Relaxed surfaces of YPd4HgAg (Cmmm)

Miller indices refer to the conventional cell with roughly a = 4.1 Å, b = 28.6 Å, c = 4.1 Å. A slab's termination, or an adsorbate's site, needn't be the most stable one. Unless it was free, the lattice is the bulk crystal's, which may come from another functional.

A (010) slab (2 Ag, 2 Hg, 8 Pd and 2 Y atoms), relaxed in r2SCAN:
14
Lattice="4.1398 0 0 0 4.1294 0 0 0 27.3642" pbc="T T F"
Hg 2.07 0 7.675
Ag 0 2.065 7.786
Pd 0 0 9.662
Pd 2.07 2.065 9.661
Y 2.07 0 11.67
Pd 0 2.065 11.658
Pd 0 0 13.682
Pd 2.07 2.065 13.682
Y 2.07 0 15.694
Pd 0 2.065 15.706
Pd 0 0 17.702
Pd 2.07 2.065 17.703
Ag 0 2.065 19.578
Hg 2.07 0 19.69

A (010) slab with O added as an adsorbate (8 Ag, 8 Hg, 1 O, 32 Pd and 8 Y atoms), relaxed in r2SCAN with the first 32 atoms held:
57
Lattice="-8.2796 0 0 -4.1398 -8.2589 0 0 0 27.3642" pbc="T T F"
Hg -6.21 -4.129 6.425
Hg -2.07 -4.129 6.425
Hg -6.21 0 6.425
Hg -2.07 0 6.425
Ag -8.28 -6.194 6.536
Ag -4.14 -6.194 6.536
Ag -8.28 -2.065 6.536
Ag -4.14 -2.065 6.536
Pd -10.349 -6.194 8.411
Pd -6.21 -6.194 8.411
Pd -8.28 -4.129 8.412
Pd -4.14 -4.129 8.412
Pd -6.21 -2.065 8.411
Pd -2.07 -2.065 8.411
Pd -4.14 0 8.412
Pd 0 0 8.412
Pd -8.28 -6.194 10.408
Pd -4.14 -6.194 10.408
Y -6.21 -4.129 10.42
Y -2.07 -4.129 10.42
Pd -8.28 -2.065 10.408
Pd -4.14 -2.065 10.408
Y -6.21 0 10.42
Y -2.07 0 10.42
Pd -10.349 -6.194 12.432
Pd -6.21 -6.194 12.432
Pd -8.28 -4.129 12.432
Pd -4.14 -4.129 12.432
Pd -6.21 -2.065 12.432
Pd -2.07 -2.065 12.432
Pd -4.14 0 12.432
Pd 0 0 12.432
Pd -8.295 -6.194 14.438
Pd -4.125 -6.194 14.438
Y -6.21 -8.252 14.464
Y -6.21 -4.136 14.464
Y -2.07 -4.124 14.474
Pd -8.28 -2.065 14.455
Pd -4.14 -2.065 14.455
Y -6.21 -0.006 14.474
Pd -6.21 -6.194 16.415
Pd -8.277 -8.234 16.455
Pd -4.143 -8.234 16.455
Pd -10.349 -6.194 16.49
Pd -8.277 -4.154 16.455
Pd -4.143 -4.154 16.455
Pd -6.21 -2.101 16.478
Pd -2.07 -2.029 16.478
Ag -8.28 -2.065 18.335
Ag -4.14 -2.065 18.335
Ag -8.311 -6.194 18.38
Ag -4.108 -6.194 18.38
Hg -2.07 -4.121 18.441
Hg -6.21 -0.008 18.441
Hg -6.21 -4.028 18.571
Hg -2.07 -0.102 18.571
O -6.21 -6.194 19.3
